Relaxed surfaces of Sr2Ga2O5 (Pbca)

Miller indices refer to the conventional cell with roughly a = 9.6 Å, b = 10.7 Å, c = 10.0 Å. A slab's termination, or an adsorbate's site, needn't be the most stable one. Unless it was free, the lattice is the bulk crystal's, which may come from another functional.

A (100) slab (16 Ga, 40 O and 16 Sr atoms), relaxed in r2SCAN with the first 24 atoms held:
72
Lattice="9.9819 0 0 0 10.7099 0 0 0 25.0717" pbc="T T F"
O 1.41 0.661 9.745
O 6.401 4.694 9.745
O 1.189 6.004 9.921
O 6.18 10.061 9.921
O 8.704 0.729 10.732
O 3.713 4.626 10.732
Ga 5.331 5.405 11.12
Ga 0.34 10.66 11.12
O 5.122 7.22 11.222
O 0.131 8.845 11.222
O 5.122 1.865 11.349
Sr 2.537 2.437 11.273
Sr 7.528 2.918 11.273
O 0.131 3.49 11.349
Sr 2.537 7.792 11.297
Sr 7.528 8.273 11.297
Ga 5.331 0.05 11.45
Ga 0.34 5.305 11.45
O 8.704 6.084 11.838
O 3.713 9.981 11.838
O 1.189 0.649 12.649
O 6.18 4.706 12.649
O 1.41 6.016 12.825
O 6.401 10.049 12.825
Sr 2.627 2.03 6.613
O 9.791 2.018 6.573
O 4.8 3.337 6.573
Sr 7.619 3.325 6.614
O 6.457 5.741 6.931
O 1.466 10.323 6.93
Ga 9.828 0.323 7.092
Ga 4.837 5.033 7.092
O 3.881 0.593 8.021
O 8.872 4.761 8.021
O 3.683 6.026 8.027
O 8.674 10.04 8.027
O 7.35 1.99 8.627
O 2.359 3.365 8.627
Ga 7.46 5.735 8.585
Ga 2.469 10.33 8.584
Sr 0.09 7.899 8.72
Sr 5.082 8.166 8.72
Sr 4.985 2.449 8.983
Sr 9.976 2.906 8.983
O 7.62 7.462 9.06
O 2.629 8.603 9.06
Ga 7.652 0.296 9.251
Ga 2.661 5.059 9.251
Ga 7.651 5.651 13.319
Ga 2.661 10.414 13.32
O 7.62 2.107 13.51
O 2.63 3.248 13.51
Sr 4.984 7.805 13.587
Sr 9.976 8.262 13.587
Sr 0.091 2.545 13.851
Sr 5.082 2.811 13.851
O 7.349 7.345 13.943
O 2.359 8.721 13.943
Ga 7.46 0.38 13.986
Ga 2.469 4.975 13.985
O 3.684 0.671 14.543
O 8.675 4.685 14.543
O 3.881 5.949 14.549
O 8.872 10.116 14.55
Ga 9.829 5.678 15.477
Ga 4.837 10.388 15.478
O 6.457 0.387 15.64
O 1.467 4.968 15.64
Sr 2.628 7.385 15.957
O 9.792 7.374 15.997
O 4.801 8.692 15.997
Sr 7.618 8.68 15.957

A (100) slab (16 Ga, 40 O and 16 Sr atoms), relaxed in r2SCAN with the first 24 atoms held:
72
Lattice="9.9819 0 0 0 10.7099 0 0 0 25.0717" pbc="T T F"
Sr 2.627 2.03 6.614
O 9.791 2.018 6.574
O 4.8 3.337 6.574
Sr 7.619 3.325 6.614
O 6.457 5.741 6.931
O 1.466 10.323 6.931
Ga 9.828 0.323 7.093
Ga 4.837 5.033 7.093
O 3.881 0.593 8.021
O 8.872 4.761 8.022
O 3.683 6.026 8.027
O 8.674 10.04 8.027
O 7.35 1.99 8.628
O 2.359 3.365 8.628
Ga 7.46 5.735 8.585
Ga 2.469 10.33 8.585
Sr 0.09 7.899 8.72
Sr 5.082 8.166 8.72
Sr 4.985 2.449 8.984
Sr 9.976 2.906 8.984
O 7.62 7.462 9.061
O 2.629 8.603 9.061
Ga 7.652 0.296 9.251
Ga 2.661 5.059 9.251
O 1.269 0.687 9.59
O 6.26 4.668 9.59
O 1.228 5.969 10.027
O 6.219 10.096 10.027
O 8.634 0.714 10.792
O 3.643 4.641 10.792
Ga 5.296 5.417 10.982
O 5.098 7.246 11.037
O 0.107 8.818 11.037
Ga 0.305 10.648 10.982
Sr 2.554 2.342 11.247
Sr 7.545 3.012 11.247
Sr 2.57 7.773 11.267
Sr 7.561 8.292 11.267
O 5.178 1.948 11.438
O 0.187 3.407 11.438
Ga 5.322 0.117 11.526
Ga 0.331 5.238 11.526
O 8.583 5.858 11.534
O 3.592 10.207 11.534
O 1.145 0.466 12.589
O 6.136 4.889 12.589
O 1.098 5.961 13.109
O 6.089 10.104 13.109
Ga 7.736 5.668 13.171
Ga 2.746 10.398 13.171
O 7.497 2.204 13.49
O 2.507 3.151 13.49
Sr 5.1 7.451 13.529
Sr 0.11 8.616 13.53
O 7.536 7.418 13.721
O 2.546 8.648 13.721
Sr 0.032 2.379 13.828
Sr 5.023 2.976 13.828
Ga 7.373 0.52 14.075
Ga 2.383 4.835 14.074
O 3.701 0.643 14.416
O 8.692 4.713 14.415
O 3.897 5.713 14.505
O 8.888 10.353 14.506
Ga 9.956 5.816 15.075
Ga 4.964 10.25 15.076
O 6.443 0.349 15.705
O 1.453 5.006 15.705
O 9.92 7.502 15.707
O 4.93 8.563 15.707
Sr 2.686 7.358 15.836
Sr 7.676 8.706 15.836

A (100) slab with H2O added as an adsorbate (16 Ga, 2 H, 41 O and 16 Sr atoms), relaxed in r2SCAN with the first 24 atoms held:
75
Lattice="9.9819 0 0 0 10.7099 0 0 0 25.0717" pbc="T T F"
Sr 2.627 2.03 6.614
O 9.791 2.018 6.574
O 4.8 3.337 6.574
Sr 7.619 3.325 6.614
O 6.457 5.741 6.931
O 1.466 10.323 6.931
Ga 9.828 0.323 7.093
Ga 4.837 5.033 7.093
O 3.881 0.593 8.021
O 8.872 4.761 8.022
O 3.683 6.026 8.027
O 8.674 10.04 8.027
O 7.35 1.99 8.628
O 2.359 3.365 8.628
Ga 7.46 5.735 8.585
Ga 2.469 10.33 8.585
Sr 0.09 7.899 8.72
Sr 5.082 8.166 8.72
Sr 4.985 2.449 8.984
Sr 9.976 2.906 8.984
O 7.62 7.462 9.061
O 2.629 8.603 9.061
Ga 7.652 0.296 9.251
Ga 2.661 5.059 9.251
O 1.27 0.665 9.61
O 6.29 4.671 9.629
O 6.199 10.116 10.02
O 1.213 5.965 10.069
O 8.612 0.654 10.801
O 3.646 4.644 10.773
Ga 5.303 5.394 11.009
Ga 0.292 10.624 10.987
O 5.079 7.234 11.059
O 0.089 8.782 11.072
Sr 2.557 7.755 11.211
Sr 7.51 8.341 11.24
Sr 2.59 2.386 11.281
Sr 7.731 2.974 11.411
O 0.341 3.372 11.368
Ga 5.375 0.181 11.536
O 5.321 2.008 11.508
O 3.649 10.265 11.501
Ga 0.334 5.176 11.573
O 8.519 5.607 11.657
O 1.094 0.362 12.623
O 5.975 4.936 12.728
Ga 2.739 10.346 13.105
O 6.197 10.286 13.147
Ga 7.59 5.736 13.235
O 0.93 5.891 13.234
O 2.757 3.295 13.508
O 7.404 7.553 13.53
O 8.24 2.119 13.587
Sr 4.896 7.38 13.576
Sr 0.082 8.573 13.583
O 2.553 8.583 13.577
Sr 5.069 2.867 13.953
Ga 7.48 0.641 14.191
Ga 2.31 4.872 14.25
O 3.63 0.627 14.336
Sr 0.617 2.112 14.315
O 3.482 6.042 14.939
Ga 5.093 10.419 14.923
O 8.083 5.307 14.95
O 8.511 9.995 14.956
Ga 9.864 5.649 15.111
O 6.175 1.078 15.437
H 9.414 10.282 15.363
O 0.991 4.294 15.491
O 5.08 8.76 15.637
O 0.918 10.46 15.639
O 0.082 7.344 15.736
Sr 7.557 7.892 15.851
Sr 2.534 8.043 15.908
H 0.94 10.689 16.573

A (100) slab with H2O added as an adsorbate (16 Ga, 2 H, 41 O and 16 Sr atoms), relaxed in r2SCAN with the first 24 atoms held:
75
Lattice="9.9819 0 0 0 10.7099 0 0 0 25.0717" pbc="T T F"
Sr 2.627 2.03 6.614
O 9.791 2.018 6.574
O 4.8 3.337 6.574
Sr 7.619 3.325 6.614
O 6.457 5.741 6.931
O 1.466 10.323 6.931
Ga 9.828 0.323 7.093
Ga 4.837 5.033 7.093
O 3.881 0.593 8.021
O 8.872 4.761 8.022
O 3.683 6.026 8.027
O 8.674 10.04 8.027
O 7.35 1.99 8.628
O 2.359 3.365 8.628
Ga 7.46 5.735 8.585
Ga 2.469 10.33 8.585
Sr 0.09 7.899 8.72
Sr 5.082 8.166 8.72
Sr 4.985 2.449 8.984
Sr 9.976 2.906 8.984
O 7.62 7.462 9.061
O 2.629 8.603 9.061
Ga 7.652 0.296 9.251
Ga 2.661 5.059 9.251
O 1.287 0.681 9.612
O 6.273 4.675 9.611
O 1.228 5.986 10.025
O 6.219 10.091 10.052
O 8.634 0.711 10.77
O 3.639 4.656 10.78
Ga 5.294 5.405 11.004
Ga 0.299 10.661 10.999
O 5.1 7.245 11.056
O 0.099 8.821 11.05
Sr 7.552 8.275 11.246
Sr 2.592 2.367 11.28
Sr 7.617 2.99 11.277
Sr 2.558 7.769 11.257
O 0.264 3.423 11.431
O 5.249 1.954 11.463
Ga 0.343 5.245 11.526
Ga 5.339 0.13 11.552
O 8.584 5.848 11.557
O 3.598 10.237 11.584
O 1.063 0.455 12.643
O 6.088 4.884 12.635
O 1.098 5.927 13.138
Ga 7.688 5.674 13.172
O 6.051 10.178 13.195
Ga 2.666 10.377 13.172
O 7.794 2.143 13.458
O 2.808 3.231 13.454
Sr 5.055 7.542 13.534
Sr 0.032 8.586 13.531
O 7.497 7.435 13.696
O 2.479 8.615 13.686
Sr 5.197 2.852 13.927
Sr 0.201 2.615 14.013
Ga 2.498 4.855 14.128
Ga 7.431 0.56 14.183
O 8.576 4.778 14.478
O 3.431 0.521 14.589
O 3.789 5.959 14.711
O 8.689 10.123 14.797
Ga 0.041 5.735 14.993
Ga 4.974 10.39 15.052
H 0.148 0.192 15.452
H 1.712 0.626 15.484
O 6.153 0.967 15.498
O 1.295 4.568 15.533
O 0.051 7.399 15.698
O 5.061 8.717 15.731
O 0.814 0.831 15.816
Sr 2.677 7.645 15.888
Sr 7.657 8.347 15.914

A (100) slab with H2O added as an adsorbate (16 Ga, 2 H, 41 O and 16 Sr atoms), relaxed in r2SCAN with the first 24 atoms held:
75
Lattice="9.9819 0 0 0 10.7099 0 0 0 25.0717" pbc="T T F"
Sr 2.627 2.03 6.614
O 9.791 2.018 6.574
O 4.8 3.337 6.574
Sr 7.619 3.325 6.614
O 6.457 5.741 6.931
O 1.466 10.323 6.931
Ga 9.828 0.323 7.093
Ga 4.837 5.033 7.093
O 3.881 0.593 8.021
O 8.872 4.761 8.022
O 3.683 6.026 8.027
O 8.674 10.04 8.027
O 7.35 1.99 8.628
O 2.359 3.365 8.628
Ga 7.46 5.735 8.585
Ga 2.469 10.33 8.585
Sr 0.09 7.899 8.72
Sr 5.082 8.166 8.72
Sr 4.985 2.449 8.984
Sr 9.976 2.906 8.984
O 7.62 7.462 9.061
O 2.629 8.603 9.061
Ga 7.652 0.296 9.251
Ga 2.661 5.059 9.251
O 1.279 0.674 9.613
O 6.268 4.676 9.609
O 1.217 5.969 10.033
O 6.225 10.088 10.045
O 8.64 0.716 10.766
O 3.639 4.659 10.774
Ga 5.29 5.411 10.999
Ga 0.298 10.65 11.003
O 5.096 7.249 11.065
O 0.093 8.811 11.069
Sr 2.569 7.745 11.236
Sr 2.622 2.359 11.274
Sr 7.61 3.003 11.255
Sr 7.536 8.272 11.265
O 0.271 3.402 11.445
Ga 5.358 0.142 11.54
O 5.28 1.969 11.453
Ga 0.338 5.23 11.541
O 8.561 5.793 11.539
O 3.594 10.323 11.52
O 1.069 0.432 12.657
O 6.042 4.913 12.657
Ga 2.7 10.358 13.127
Ga 7.675 5.673 13.162
O 1.063 5.887 13.169
O 6.076 10.177 13.176
O 7.804 2.114 13.422
O 2.842 3.233 13.445
Sr 5.004 7.408 13.597
Sr 0.087 8.57 13.566
O 2.562 8.579 13.586
O 7.494 7.434 13.684
Sr 0.183 2.569 13.895
Sr 5.214 2.829 13.926
Ga 7.465 0.541 14.182
Ga 2.458 4.808 14.205
O 8.507 4.733 14.463
O 3.46 0.505 14.552
O 8.753 10.156 14.844
O 3.65 5.968 14.863
Ga 9.978 5.645 15.004
Ga 5.012 10.369 14.998
O 6.18 0.946 15.485
O 1.159 4.351 15.478
H 1.937 0.051 15.581
O 0.016 7.306 15.698
O 5.087 8.71 15.704
H 0.379 10.348 15.663
Sr 2.597 7.84 15.923
Sr 7.66 8.337 15.899
O 1.293 10.138 15.982

A (100) slab with NH3 added as an adsorbate (16 Ga, 3 H, 1 N, 40 O and 16 Sr atoms), relaxed in r2SCAN with the first 24 atoms held:
76
Lattice="9.9819 0 0 0 10.7099 0 0 0 25.0717" pbc="T T F"
Sr 2.627 2.03 6.614
O 9.791 2.018 6.574
O 4.8 3.337 6.574
Sr 7.619 3.325 6.614
O 6.457 5.741 6.931
O 1.466 10.323 6.931
Ga 9.828 0.323 7.093
Ga 4.837 5.033 7.093
O 3.881 0.593 8.021
O 8.872 4.761 8.022
O 3.683 6.026 8.027
O 8.674 10.04 8.027
O 7.35 1.99 8.628
O 2.359 3.365 8.628
Ga 7.46 5.735 8.585
Ga 2.469 10.33 8.585
Sr 0.09 7.899 8.72
Sr 5.082 8.166 8.72
Sr 4.985 2.449 8.984
Sr 9.976 2.906 8.984
O 7.62 7.462 9.061
O 2.629 8.603 9.061
Ga 7.652 0.296 9.251
Ga 2.661 5.059 9.251
O 1.285 0.678 9.612
O 6.277 4.674 9.612
O 1.232 5.981 10.045
O 6.227 10.08 10.037
O 8.643 0.722 10.762
O 3.65 4.637 10.762
Ga 5.291 5.402 11
Ga 0.301 10.66 11.004
O 5.091 7.24 11.069
O 0.098 8.822 11.064
Sr 2.616 2.367 11.271
Sr 7.605 2.997 11.253
Sr 2.57 7.783 11.251
Sr 7.531 8.268 11.269
O 5.264 1.944 11.447
O 0.266 3.413 11.443
Ga 5.351 0.118 11.536
Ga 0.346 5.239 11.546
O 3.602 10.247 11.534
O 8.574 5.818 11.555
O 1.088 0.474 12.64
O 6.051 4.89 12.652
Ga 2.699 10.388 13.14
Ga 7.675 5.657 13.169
O 1.073 5.894 13.179
O 6.108 10.153 13.153
O 7.808 2.112 13.417
O 2.829 3.24 13.443
Sr 0.06 8.526 13.543
Sr 5.006 7.404 13.595
O 7.479 7.414 13.696
O 2.506 8.635 13.666
Sr 0.187 2.575 13.895
Sr 5.201 2.781 13.917
Ga 7.5 0.524 14.159
Ga 2.465 4.813 14.209
O 3.582 0.585 14.453
O 8.528 4.727 14.467
O 8.772 10.12 14.795
O 3.668 5.963 14.862
Ga 0.006 5.649 15.02
Ga 5.054 10.355 14.963
O 6.239 0.9 15.496
O 1.176 4.363 15.501
O 0.023 7.313 15.713
O 5.085 8.706 15.694
H 2.167 0.184 15.861
Sr 7.663 8.357 15.888
Sr 2.617 7.818 15.956
H 0.597 10.379 15.974
N 1.516 10.338 16.428
H 1.415 0.115 17.312

A (100) slab (16 Ga, 40 O and 16 Sr atoms), relaxed in r2SCAN with the first 24 atoms held:
72
Lattice="9.9819 0 0 0 10.7099 0 0 0 25.0717" pbc="T T F"
Sr 2.627 2.03 6.614
O 9.791 2.018 6.574
O 4.8 3.337 6.574
Sr 7.619 3.325 6.614
O 6.457 5.741 6.931
O 1.466 10.323 6.931
Ga 9.828 0.323 7.093
Ga 4.837 5.033 7.093
O 3.881 0.593 8.021
O 8.872 4.761 8.022
O 3.683 6.026 8.027
O 8.674 10.04 8.027
O 7.35 1.99 8.628
O 2.359 3.365 8.628
Ga 7.46 5.735 8.585
Ga 2.469 10.33 8.585
Sr 0.09 7.899 8.72
Sr 5.082 8.166 8.72
Sr 4.985 2.449 8.984
Sr 9.976 2.906 8.984
O 7.62 7.462 9.061
O 2.629 8.603 9.061
Ga 7.652 0.296 9.251
Ga 2.661 5.059 9.251
O 1.283 0.681 9.609
O 6.273 4.675 9.609
O 1.232 5.984 10.038
O 6.224 10.08 10.039
O 8.64 0.716 10.766
O 3.648 4.638 10.766
Ga 5.292 5.403 11.001
Ga 0.302 10.663 11.001
O 5.093 7.241 11.062
O 0.103 8.824 11.062
Sr 2.609 2.358 11.256
Sr 7.6 2.996 11.257
Sr 2.56 7.789 11.261
Sr 7.552 8.275 11.261
O 5.253 1.939 11.444
O 0.262 3.416 11.445
Ga 5.334 0.113 11.535
Ga 0.344 5.243 11.536
O 3.584 10.242 11.549
O 8.578 5.828 11.55
O 1.077 0.468 12.644
O 6.069 4.884 12.641
Ga 7.683 5.659 13.167
O 1.095 5.917 13.155
O 6.08 10.147 13.155
Ga 2.694 10.406 13.168
O 7.793 2.127 13.426
O 2.802 3.224 13.425
Sr 5.051 7.473 13.553
Sr 0.061 8.594 13.552
O 7.496 7.416 13.701
O 2.508 8.649 13.701
Sr 0.189 2.567 13.915
Sr 5.178 2.784 13.916
Ga 7.463 0.531 14.145
Ga 2.475 4.821 14.146
O 3.573 0.609 14.464
O 8.567 4.746 14.461
O 3.733 5.943 14.763
O 8.722 10.12 14.763
Ga 0.031 5.692 14.998
Ga 5.019 10.372 15.001
O 6.22 0.91 15.502
O 1.231 4.444 15.5
O 0.07 7.355 15.71
O 5.059 8.709 15.71
Sr 2.679 7.676 15.891
Sr 7.671 8.382 15.89
